Relaxed crystal structures

ZrTa2N (I4/mmm), relaxed in r2SCAN:
{"group": "I4/mmm", "cell": {"a": 3.354, "c": 11.156}, "sites": [["Zr", "2b", 0, 0, 0.5], ["Ta", "4e", 0, 0, 0.1861], ["N", "2a", 0, 0, 0]]}

ZrTa4N (I4/mmm), relaxed in r2SCAN:
{"group": "I4/mmm", "cell": {"a": 3.324, "c": 17.86}, "sites": [["Zr", "2b", 0, 0, 0.5], ["Ta", "4e", 0, 0, 0.1162], ["Ta", "4e", 0, 0, 0.2956], ["N", "2a", 0, 0, 0]]}
